Relaxed structures: P63mc BeO(11-20) on Pnma BeAl2O4(010)

2 cells of BeO(11-20) on 1 of BeAl2O4(010), with [0001] along [001]; the film is strained by +1.1% and +0.7% in the plane and −0.2% along its normal. The learned potential PET-MAD placed the film on the substrate, for up to three pairs of terminations. DFT then relaxed up to 6 Å on each side of the interface, with the rest of the substrate held and the rest of the film rigid, and the same atoms of each slab alone.

The interface (24 Al, 60 Be and 96 O atoms), relaxed in r2SCAN+rVV10:
180
Lattice="4.4146 0 0 0 9.3773 0 0 0 46.08" pbc="T T F"
O 3.257 8.018 6.785
O 0.931 1.437 6.971
Al 4.34 9.311 7.019
O 3.102 5.615 8.137
Be 1.858 0.814 8.151
O 0.894 4.022 8.195
Al 2.436 7.301 8.222
O 1.136 8.678 8.239
O 3.402 0.886 8.277
Al 0.092 2.456 8.374
Be 0.144 5.353 8.36
Al 2.172 4.665 9.399
O 1.042 6.223 9.369
O 1.134 1.477 9.537
O 3.304 3.137 9.638
Al 0.002 9.361 9.633
O 3.301 7.865 9.714
O 1.258 3.849 10.909
Be 4.104 3.845 10.922
O 3.343 5.314 10.9
Al 0.031 6.799 10.914
O 3.275 0.636 10.965
Al 2.188 2.153 10.956
O 0.952 8.513 10.958
Be 2.506 8.518 10.975
O 3.34 3.157 12.215
O 3.282 7.845 12.215
Al 0 0 12.298
Al 2.207 4.689 12.298
O 1.133 1.532 12.382
O 1.075 6.221 12.382
O 3.474 0.847 13.663
Be 1.916 0.871 13.663
Al 4.392 2.556 13.663
O 1.067 4.059 13.663
O 3.148 5.536 13.663
Be 0.291 5.56 13.663
Al 2.23 7.244 13.663
O 1.141 8.748 13.663
O 1.133 1.532 14.945
O 1.075 6.221 14.945
Al 0 0 15.029
Al 2.207 4.689 15.029
O 3.34 3.157 15.112
O 3.282 7.845 15.112
O 3.274 0.629 16.394
Al 2.185 2.133 16.394
O 1.267 3.841 16.394
Be 4.123 3.818 16.394
O 3.348 5.318 16.394
Al 0.022 6.821 16.394
O 0.941 8.53 16.394
Be 2.499 8.506 16.394
O 3.34 3.157 17.675
O 3.282 7.845 17.675
Al 0 0 17.759
O 1.133 1.532 17.842
Al 2.207 4.689 17.759
O 1.075 6.221 17.842
Be 1.899 0.849 19.131
O 3.467 0.843 19.14
Al 4.403 2.548 19.102
O 1.075 4.054 19.106
Be 0.296 5.536 19.084
O 3.156 5.548 19.108
Al 2.226 7.254 19.124
O 1.137 8.756 19.148
O 1.084 6.202 20.337
O 1.1 1.566 20.41
O 3.364 3.214 20.536
Al 2.211 4.72 20.483
Al 4.38 0.038 20.634
O 3.24 7.833 20.667
Al 2.315 2.236 21.678
Be 2.335 8.716 21.652
O 3.095 0.661 21.815
O 1.249 3.809 21.832
O 3.323 5.368 21.835
Al 0.154 6.788 21.761
Be 4.108 3.893 21.89
O 0.885 8.457 21.863
O 3.251 3.187 23.102
O 0.991 6.122 23.216
Al 2.134 4.746 23.262
Be 3.753 3.644 24.6
O 0.928 3.946 24.599
O 3.245 5.293 24.62
Be 0.415 5.569 24.573
O 2.874 0.668 24.73
O 0.647 8.595 24.751
Be 1.374 0.547 24.907
Be 3.565 8.704 24.912
O 3.032 3.038 25.939
Be 1.385 3.115 25.915
O 0.753 1.549 25.962
Be 3.497 1.496 25.961
O 0.658 6.236 26.011
Be 3.39 6.182 26.008
Be 1.229 7.742 25.959
O 2.888 7.726 25.976
Be 1.279 0.734 27.349
O 2.945 0.715 27.339
Be 3.514 3.839 27.298
O 0.76 3.851 27.292
Be 1.254 5.409 27.301
O 2.914 5.391 27.322
O 0.719 8.554 27.348
Be 3.474 8.532 27.359
Be 1.285 3.077 28.647
O 2.951 3.066 28.645
O 0.737 1.519 28.663
Be 3.488 1.509 28.664
O 0.723 6.189 28.658
Be 3.476 6.182 28.66
Be 1.265 7.748 28.663
O 2.931 7.74 28.666
Be 1.274 0.72 29.998
O 2.94 0.718 29.997
O 0.732 3.849 29.998
Be 3.481 3.848 29.997
Be 1.274 5.408 29.998
O 2.94 5.407 29.997
O 0.732 8.538 29.998
Be 3.481 8.536 29.997
O 0.732 1.505 31.339
Be 3.481 1.503 31.339
Be 1.274 3.064 31.339
O 2.94 3.063 31.339
O 0.732 6.193 31.339
Be 3.481 6.192 31.339
Be 1.274 7.753 31.339
O 2.94 7.751 31.339
Be 1.274 0.72 32.68
O 2.94 0.718 32.68
O 0.732 3.849 32.68
Be 3.481 3.848 32.68
Be 1.274 5.408 32.68
O 2.94 5.407 32.68
O 0.732 8.538 32.68
Be 3.481 8.536 32.68
O 0.732 1.505 34.022
Be 3.481 1.503 34.021
Be 1.274 3.064 34.022
O 2.94 3.063 34.021
O 0.732 6.193 34.022
Be 3.481 6.192 34.021
Be 1.274 7.753 34.022
O 2.94 7.751 34.021
Be 1.274 0.72 35.363
O 2.94 0.718 35.363
O 0.732 3.849 35.363
Be 3.481 3.848 35.363
Be 1.274 5.408 35.363
O 2.94 5.407 35.363
O 0.732 8.538 35.363
Be 3.481 8.536 35.363
O 0.732 1.501 36.694
Be 3.486 1.507 36.679
Be 1.279 3.06 36.679
O 2.94 3.065 36.693
O 0.732 6.189 36.694
Be 3.486 6.196 36.679
Be 1.279 7.749 36.679
O 2.94 7.754 36.693
Be 1.271 0.704 38.083
O 2.935 0.718 38.052
O 0.727 3.849 38.052
Be 3.478 3.863 38.082
Be 1.271 5.393 38.083
O 2.935 5.407 38.052
O 0.727 8.538 38.052
Be 3.478 8.552 38.082
Be 3.595 1.676 39.152
Be 1.386 2.892 39.153
Be 3.595 6.364 39.152
Be 1.386 7.581 39.153
O 0.687 1.536 39.331
O 2.894 3.031 39.33
O 0.687 6.225 39.331
O 2.894 7.72 39.33

The strained slab of P63mc BeO(11-20) alone (48 Be and 48 O atoms), relaxed in r2SCAN+rVV10:
96
Lattice="4.4146 0 0 0 9.3773 0 0 0 28" pbc="T T F"
O 2.908 0.685 6.672
O 0.701 3.885 6.672
O 2.908 5.374 6.672
O 0.701 8.573 6.672
Be 1.4 0.551 6.844
Be 3.608 4.019 6.844
Be 1.401 5.239 6.844
Be 3.608 8.708 6.844
O 0.741 1.506 7.948
Be 3.488 1.519 7.914
Be 1.281 3.051 7.914
O 2.948 3.064 7.948
O 0.741 6.195 7.948
Be 3.488 6.207 7.914
Be 1.281 7.74 7.914
O 2.949 7.753 7.948
Be 1.286 0.72 9.325
O 2.951 0.723 9.312
O 0.743 3.848 9.312
Be 3.493 3.85 9.325
Be 1.286 5.409 9.325
O 2.95 5.412 9.312
O 0.743 8.536 9.312
Be 3.493 8.539 9.325
O 0.741 1.508 10.648
Be 3.492 1.504 10.644
Be 1.284 3.067 10.644
O 2.949 3.062 10.648
O 0.742 6.197 10.648
Be 3.492 6.193 10.644
Be 1.284 7.755 10.643
O 2.948 7.751 10.648
Be 1.285 0.721 11.985
O 2.951 0.72 11.985
Be 3.492 3.849 11.985
O 0.743 3.85 11.985
Be 1.285 5.41 11.985
O 2.951 5.409 11.985
O 0.743 8.539 11.985
Be 3.492 8.538 11.985
O 0.743 1.506 13.326
Be 3.492 1.505 13.326
Be 1.285 3.066 13.326
O 2.951 3.064 13.326
O 0.743 6.195 13.326
Be 3.492 6.194 13.326
Be 1.285 7.754 13.326
O 2.951 7.753 13.326
Be 1.285 0.721 14.668
O 2.951 0.72 14.668
Be 3.492 3.849 14.668
O 0.743 3.85 14.668
Be 1.285 5.41 14.668
O 2.951 5.409 14.668
O 0.743 8.539 14.668
Be 3.492 8.538 14.668
O 0.743 1.506 16.009
Be 3.492 1.505 16.009
Be 1.285 3.066 16.009
O 2.951 3.064 16.009
O 0.743 6.195 16.009
Be 3.492 6.194 16.009
Be 1.285 7.754 16.009
O 2.951 7.753 16.009
Be 1.285 0.721 17.35
O 2.951 0.72 17.35
Be 3.492 3.849 17.35
O 0.743 3.85 17.35
Be 1.285 5.41 17.35
O 2.951 5.409 17.35
O 0.743 8.539 17.35
Be 3.492 8.538 17.35
O 0.743 1.502 18.682
Be 3.497 1.509 18.666
Be 1.29 3.062 18.666
O 2.951 3.067 18.681
O 0.743 6.191 18.682
Be 3.497 6.197 18.666
Be 1.29 7.75 18.666
O 2.951 7.756 18.681
O 2.946 0.72 20.04
O 0.738 3.851 20.04
O 2.946 5.408 20.04
O 0.738 8.539 20.04
Be 1.283 0.706 20.07
Be 3.489 3.865 20.069
Be 1.283 5.394 20.07
Be 3.489 8.553 20.069
Be 3.606 1.677 21.14
Be 1.397 2.894 21.14
Be 3.606 6.366 21.14
Be 1.397 7.583 21.14
O 0.698 1.538 21.318
O 2.905 3.033 21.318
O 0.698 6.226 21.318
O 2.905 7.721 21.318
